Relaxed structures: amorphous Si84Na16 oxide

A learned potential made each cell by melting and quenching, and DFT then relaxed it at 0 K.

A cell of the glass, with its volume free (Na6O65Si31), relaxed in r2SCAN+rVV10:
102
Lattice="11.6455 0 0 0 11.6455 0 0 0 11.6455" pbc="T T T"
O 3.53 0.064 0.021
O 6.333 1.829 0.303
O 2.52 9.316 0.286
Si 0.389 0.898 0.564
Si 2.972 7.799 0.593
O 4.497 3.645 0.798
Na 9.168 5.626 0.756
Si 7.472 0.866 0.947
Na 0.443 4.278 1.037
Si 2.692 10.746 1.004
O 6.585 7.239 1.232
O 8.743 1.719 1.363
O 1.308 11.447 1.428
O 11.421 1.887 1.738
O 9.947 4.046 2.011
O 6.81 0.047 2.206
Si 9.938 2.49 2.162
Si 3.851 4.166 2.185
O 2.304 4.314 2.241
O 3.113 7.686 2.224
O 3.636 10.585 2.294
O 4.837 5.47 2.444
Si 5.997 6.555 2.572
O 7.352 5.928 3.234
Na 1.612 2.387 3.337
O 4.263 3.008 3.312
O 5.397 7.714 3.565
O 9.757 1.982 3.722
Si 3.747 7.834 3.705
Si 6.489 0.281 3.757
Si 3.609 10.744 3.882
O 6.537 1.881 4.031
O 5.051 11.374 4.26
O 2.36 0.005 4.369
Si 5.346 2.871 4.48
O 3.465 9.239 4.461
Si 7.35 5.115 4.636
O 3.181 6.709 4.705
O 7.62 11.208 4.691
O 8.589 4.148 4.767
O 5.974 4.323 4.831
Na 7.788 8.698 4.951
Si 9.391 2.759 5.072
O 9.992 8.523 5.327
O 0.896 1.72 5.528
Na 10.364 6.257 5.482
O 0.084 10.677 5.477
Si 1.269 0.122 5.602
O 7.401 6.274 5.788
O 4.727 2.318 5.864
O 10.64 3.388 5.851
O 3.281 4.407 5.856
O 8.583 1.715 6.013
Si 8.2 0.153 6.125
Si 3.42 6.004 6.131
Si 10.557 9.739 6.162
O 9.388 10.829 6.561
O 4.894 6.416 6.703
Si 0.162 2.664 6.771
Si 3.77 3.216 6.828
O 2.088 11.358 6.945
Si 6.445 6.309 7.128
O 0.891 4.107 7.193
O 2.269 6.365 7.195
O 6.992 11.628 7.175
O 2.682 2.221 7.445
O 11.339 6.506 7.564
O 11.06 9.21 7.663
O 4.491 0.402 7.811
O 6.903 7.695 7.83
Si 2.91 0.684 7.92
O 11.4 1.68 7.889
Si 1.021 5.55 7.88
O 6.814 4.988 8.012
O 4.506 3.919 8.079
Si 6.017 0.672 8.247
O 6.463 2.24 8.341
Si 10.876 7.814 8.475
Si 5.989 3.752 8.699
O 9.309 7.525 8.87
Na 11.284 11.558 9.112
Si 7.805 8.018 9.151
O 2.334 0.51 9.404
O 1.224 5.496 9.471
O 7.862 9.596 9.498
O 6.142 11.563 9.663
O 0.165 7.85 9.787
O 6.036 3.903 10.308
O 4.119 2.177 10.38
O 6.987 7.271 10.365
Si 6.994 10.513 10.525
Si 0.606 6.494 10.647
Si 2.865 1.224 10.762
O 11.051 0.275 11.201
Si 5.272 2.859 11.314
O 11.075 5.859 11.444
O 6.066 9.483 11.389
O 4.41 7.466 11.513
Si 5.972 7.87 11.505
O 7.897 11.363 11.536
O 1.616 1.878 11.551
O 1.885 6.821 11.617

A cell of the glass, with its volume free (Na6O65Si31), relaxed in r2SCAN+rVV10:
102
Lattice="11.5725 0 0 0 11.5725 0 0 0 11.5725" pbc="T T T"
Si 5.686 1.446 0.041
Si 9.011 4.814 0.123
O 7.058 8.442 0.23
O 0.12 10.322 0.282
O 9.555 6.349 0.417
O 5.45 2.942 0.527
Si 8.412 9.132 0.64
O 8.393 10.782 0.635
O 2.204 7.992 0.797
O 3.152 10.523 0.847
O 1.493 3.127 0.867
Si 0.29 2.094 1.087
Si 2.138 4.561 1.163
O 6.199 0.492 1.268
O 5.964 5.354 1.565
Si 7.728 0.215 1.736
Si 5.182 4.019 1.744
O 8.85 4.266 1.663
Si 2.682 9.242 1.717
O 0.786 0.714 1.771
O 8.473 1.641 1.78
O 3.564 4.29 1.802
Si 0.281 10.751 1.847
O 10.816 2.704 2.158
O 1.214 5.421 2.224
Na 6.679 7.303 2.195
O 8.777 8.7 2.24
Si 9.233 2.903 2.441
O 1.374 9.766 2.534
O 3.905 8.799 2.638
Na 10.235 6.245 2.774
O 10.521 10.609 2.756
O 5.402 3.088 3.12
O 7.952 11.02 3.174
Si 9.151 9.908 3.283
Si 1.744 5.767 3.725
O 3.123 6.564 3.716
Si 4.19 7.819 3.921
O 8.903 3.048 4.012
O 5.698 7.465 4.108
O 1.82 4.374 4.517
O 0.526 6.567 4.458
Si 4.898 3.121 4.631
O 9.414 5.589 4.743
O 9.294 9.258 4.755
O 3.434 2.483 5.026
O 4.871 4.702 5.117
Si 9.101 4.129 5.236
O 3.552 8.594 5.226
Na 7.317 6.638 5.346
O 5.924 2.388 5.688
Si 2.327 3.45 5.731
O 7.714 4.26 6.148
Si 0.388 6.669 6.093
O 10.062 3.355 6.326
O 11.003 7.926 6.345
Si 9.705 8.854 6.269
O 1.048 2.816 6.478
Si 4.443 5.111 6.646
Si 3.251 7.843 6.601
O 1.841 7.083 6.651
Si 6.601 3.303 6.828
O 3.035 4.36 6.896
O 0.053 5.304 6.911
O 4.382 6.691 6.899
O 8.524 7.979 6.994
Si 11.408 3.697 7.14
O 9.951 10.206 7.135
O 5.603 4.406 7.551
O 3.252 8.963 7.756
O 7.179 2.522 8.085
O 8.349 0.289 8.482
Si 8.302 7.898 8.646
Si 9.416 10.668 8.6
O 11.319 3.272 8.714
Na 7.592 5.103 8.688
O 6.905 7.274 8.983
O 8.469 9.457 9.148
Si 7.835 1.614 9.237
Si 2.681 9.011 9.245
O 9.577 7.078 9.337
O 1.154 9.523 9.456
O 10.691 11.109 9.513
O 9.134 2.328 9.8
O 2.727 7.519 9.881
Na 6.065 9.281 9.949
O 3.726 10.045 9.978
Si 10.589 2.901 10.123
Si 0.473 10.737 10.329
O 6.76 1.313 10.394
O 1.766 0.188 10.455
O 7.78 4.703 10.757
O 0.231 7.137 10.806
Si 10.203 7.306 10.837
O 4.294 0.856 11.017
O 10.408 4.219 11.031
Si 3.224 11.251 10.989
O 11.279 1.824 11.147
Na 6.297 6.317 11.088
Si 1.806 7.025 11.135
O 2.204 5.485 11.405
O 9.747 8.759 11.356
